Relaxed structures from a DFT study of Cu at the (10-11)[1-210] symmetric tilt grain boundary in hcp Ru

They can include metastable forms and reference structures, such as a clean host or a free molecule. Learned potentials proposed many of the starting structures, and made any amorphous part.

A bicrystal and its third vector (CuRu139), relaxed in r2SCAN:
140
Lattice="6.7603 -4.8633 0 6.7603 4.8633 0 0 0 28.8399" pbc="T T T"
Ru 6.081 -2.668 0
Ru 8.787 -2.668 0
Ru 2.025 -0.426 0
Ru 4.73 -0.427 0
Ru 7.434 -0.428 0
Ru 10.138 -0.427 0
Ru 12.843 -0.426 0
Ru 4.731 2.197 0
Ru 7.434 2.196 0
Ru 10.137 2.197 0
Ru 7.434 -4.097 1.888
Ru 3.377 0.765 1.887
Ru 6.081 0.766 1.886
Ru 8.786 0.766 1.886
Ru 11.491 0.765 1.887
Ru 4.73 -1.52 2.276
Ru 7.434 -1.519 2.278
Ru 10.138 -1.52 2.276
Ru 6.081 3.342 2.275
Ru 8.786 3.342 2.275
Ru 6.082 -3.009 3.975
Ru 8.786 -3.009 3.975
Ru 4.73 1.853 3.976
Ru 7.434 1.855 3.978
Ru 10.138 1.853 3.976
Ru 0.674 -0.391 4.297
Ru 3.377 -0.393 4.295
Ru 6.081 -0.393 4.295
Ru 8.786 -0.393 4.295
Ru 11.491 -0.393 4.295
Ru 4.729 -1.877 6.019
Ru 7.434 -1.876 6.018
Ru 10.139 -1.877 6.019
Ru 6.082 2.985 6.017
Ru 8.786 2.985 6.017
Ru 6.079 -4.122 6.362
Ru 2.028 0.742 6.362
Ru 4.73 0.743 6.364
Ru 7.434 0.743 6.365
Ru 10.137 0.743 6.364
Ru 3.379 -0.75 8.073
Ru 6.082 -0.752 8.068
Ru 8.787 -0.752 8.068
Ru 11.489 -0.75 8.073
Ru 7.434 4.116 8.062
Ru 4.732 -2.995 8.411
Ru 7.434 -2.999 8.418
Ru 3.376 1.868 8.41
Ru 6.083 1.87 8.41
Ru 8.785 1.87 8.41
Ru 2.024 0.387 10.134
Ru 4.73 0.381 10.134
Ru 7.434 0.383 10.13
Ru 10.139 0.381 10.135
Ru 12.845 0.387 10.134
Ru 3.365 -1.855 10.466
Ru 6.082 -1.866 10.453
Ru 8.787 -1.866 10.453
Ru 4.743 3.009 10.467
Ru 7.434 2.995 10.455
Ru 4.737 -3.355 12.148
Ru 3.372 1.508 12.148
Ru 7.434 -3.33 12.165
Ru 6.082 1.509 12.153
Ru 8.787 1.509 12.153
Ru 2.034 -0.779 12.521
Ru 4.725 -0.765 12.532
Ru 10.144 -0.765 12.532
Ru 6.074 4.085 12.521
Ru 7.434 -0.78 12.553
Ru 3.369 -2.196 14.421
Ru 6.122 -2.192 14.42
Ru 8.746 -2.192 14.42
Cu 0.674 0.373 14.42
Ru 3.362 0.42 14.42
Ru 6.058 0.413 14.42
Ru 8.81 0.413 14.42
Ru 11.506 0.42 14.42
Ru 7.434 2.622 14.42
Ru 4.739 2.667 14.421
Ru 2.034 -0.778 16.32
Ru 4.725 -0.766 16.308
Ru 7.434 -0.78 16.287
Ru 10.143 -0.766 16.308
Ru 6.074 4.085 16.319
Ru 4.736 -3.354 16.693
Ru 7.434 -3.329 16.674
Ru 3.372 1.509 16.692
Ru 6.082 1.51 16.687
Ru 8.786 1.51 16.687
Ru 3.365 -1.854 18.374
Ru 6.082 -1.866 18.387
Ru 8.787 -1.866 18.387
Ru 4.743 3.009 18.374
Ru 7.434 2.995 18.386
Ru 2.024 0.387 18.706
Ru 4.729 0.381 18.705
Ru 7.434 0.382 18.71
Ru 10.139 0.381 18.705
Ru 12.844 0.387 18.706
Ru 4.732 -2.996 20.43
Ru 7.434 -3 20.423
Ru 3.376 1.867 20.43
Ru 6.083 1.868 20.43
Ru 8.785 1.868 20.43
Ru 3.379 -0.751 20.768
Ru 6.081 -0.753 20.773
Ru 8.786 -0.753 20.773
Ru 11.488 -0.751 20.768
Ru 7.434 4.115 20.778
Ru 6.08 -4.121 22.478
Ru 2.029 0.742 22.478
Ru 4.731 0.743 22.476
Ru 7.434 0.743 22.476
Ru 10.138 0.743 22.476
Ru 4.729 -1.876 22.822
Ru 7.434 -1.876 22.823
Ru 10.139 -1.876 22.822
Ru 6.082 2.986 22.824
Ru 8.786 2.986 22.824
Ru 0.674 -0.391 24.544
Ru 3.377 -0.393 24.546
Ru 6.082 -0.393 24.545
Ru 8.787 -0.393 24.545
Ru 11.491 -0.393 24.545
Ru 6.081 -3.009 24.865
Ru 8.786 -3.009 24.865
Ru 4.73 1.853 24.864
Ru 7.434 1.855 24.862
Ru 10.138 1.853 24.864
Ru 4.73 -1.521 26.564
Ru 7.434 -1.519 26.562
Ru 10.138 -1.521 26.564
Ru 6.081 3.341 26.565
Ru 8.787 3.341 26.565
Ru 7.434 -4.097 26.953
Ru 3.377 0.765 26.954
Ru 6.081 0.766 26.954
Ru 8.786 0.766 26.954
Ru 11.491 0.765 26.954

A bicrystal and its third vector (CuRu83), relaxed in r2SCAN:
84
Lattice="4.0562 -4.8633 0 4.0562 4.8633 0 0 0 28.8247" pbc="T T T"
Ru 3.381 -2.664 0.001
Ru 2.029 -0.422 0.001
Ru 4.732 -0.422 0.001
Ru 7.435 -0.422 0.001
Ru 2.027 2.2 0.001
Ru 4.732 2.2 0.001
Ru 0.676 0.769 1.888
Ru 3.38 0.771 1.89
Ru 6.084 0.772 1.889
Ru 2.028 -1.516 2.279
Ru 4.732 -1.517 2.275
Ru 3.38 3.348 2.278
Ru 3.38 -3.005 3.977
Ru 2.028 1.858 3.977
Ru 4.732 1.857 3.979
Ru 0.676 -0.391 4.295
Ru 3.38 -0.389 4.298
Ru 6.084 -0.389 4.298
Ru 2.029 -1.875 6.019
Ru 4.732 -1.872 6.022
Ru 3.38 2.989 6.019
Ru 2.029 0.748 6.365
Ru 4.732 0.744 6.363
Ru 7.435 0.748 6.365
Ru 0.676 -0.743 8.064
Ru 3.382 -0.748 8.074
Ru 6.082 -0.748 8.074
Ru 4.732 -3.003 8.412
Ru 3.381 1.876 8.414
Ru 6.084 1.876 8.414
Ru 2.025 0.384 10.135
Ru 4.732 0.392 10.133
Ru 7.439 0.384 10.135
Ru 3.372 -1.854 10.466
Ru 6.092 -1.854 10.466
Ru 4.732 2.993 10.454
Ru 4.732 -3.328 12.166
Ru 3.376 1.507 12.151
Ru 6.089 1.507 12.151
Ru 2.033 -0.766 12.515
Ru 7.431 -0.766 12.515
Ru 4.732 -0.784 12.551
Ru 3.405 -2.19 14.414
Ru 6.059 -2.19 14.414
Cu 0.676 0.376 14.414
Ru 3.366 0.414 14.414
Ru 6.098 0.414 14.414
Ru 4.732 2.628 14.414
Ru 2.033 -0.766 16.313
Ru 4.732 -0.784 16.277
Ru 7.431 -0.766 16.313
Ru 4.732 -3.328 16.661
Ru 3.376 1.507 16.676
Ru 6.089 1.507 16.676
Ru 3.372 -1.854 18.361
Ru 6.092 -1.854 18.361
Ru 4.732 2.993 18.374
Ru 2.025 0.384 18.692
Ru 4.732 0.392 18.695
Ru 7.439 0.384 18.692
Ru 4.732 -3.003 20.415
Ru 3.381 1.875 20.414
Ru 6.084 1.876 20.414
Ru 0.676 -0.743 20.763
Ru 3.382 -0.748 20.754
Ru 6.082 -0.748 20.754
Ru 2.029 0.748 22.463
Ru 4.732 0.744 22.464
Ru 7.435 0.748 22.463
Ru 2.029 -1.875 22.809
Ru 4.732 -1.872 22.806
Ru 3.38 2.989 22.809
Ru 0.676 -0.391 24.533
Ru 3.38 -0.389 24.53
Ru 6.084 -0.389 24.53
Ru 4.732 1.857 24.848
Ru 3.38 -3.005 24.851
Ru 2.028 1.858 24.851
Ru 2.028 -1.516 26.549
Ru 3.38 3.348 26.549
Ru 4.732 -1.517 26.553
Ru 0.676 0.769 26.939
Ru 3.38 0.772 26.938
Ru 6.084 0.772 26.938

A bicrystal and its third vector (CuRu27), relaxed in r2SCAN:
28
Lattice="2.7041 0 0 -1.352 4.8633 0 0 -0.0001 28.6932" pbc="T T T"
Ru 2.025 2.196 0.001
Ru 0.673 4.441 0.001
Ru 0.673 0.767 1.89
Ru 0.673 3.342 2.275
Ru 2.025 1.856 3.978
Ru -0.679 4.473 4.293
Ru 0.673 2.993 6.016
Ru 2.025 0.748 6.363
Ru -0.679 4.117 8.073
Ru 0.673 1.868 8.406
Ru 2.025 0.391 10.128
Ru -0.679 3.015 10.474
Ru 0.673 1.531 12.153
Ru 0.673 4.094 12.501
Cu 0.674 0.367 14.348
Ru -0.679 2.616 14.348
Ru 0.673 4.094 16.194
Ru 0.673 1.531 16.543
Ru -0.679 3.015 18.221
Ru 2.025 0.391 18.567
Ru 0.673 1.868 20.29
Ru -0.679 4.117 20.622
Ru 2.025 0.748 22.332
Ru 0.673 2.993 22.679
Ru -0.679 4.473 24.403
Ru 2.025 1.856 24.717
Ru 0.673 3.342 26.421
Ru 0.673 0.767 26.806
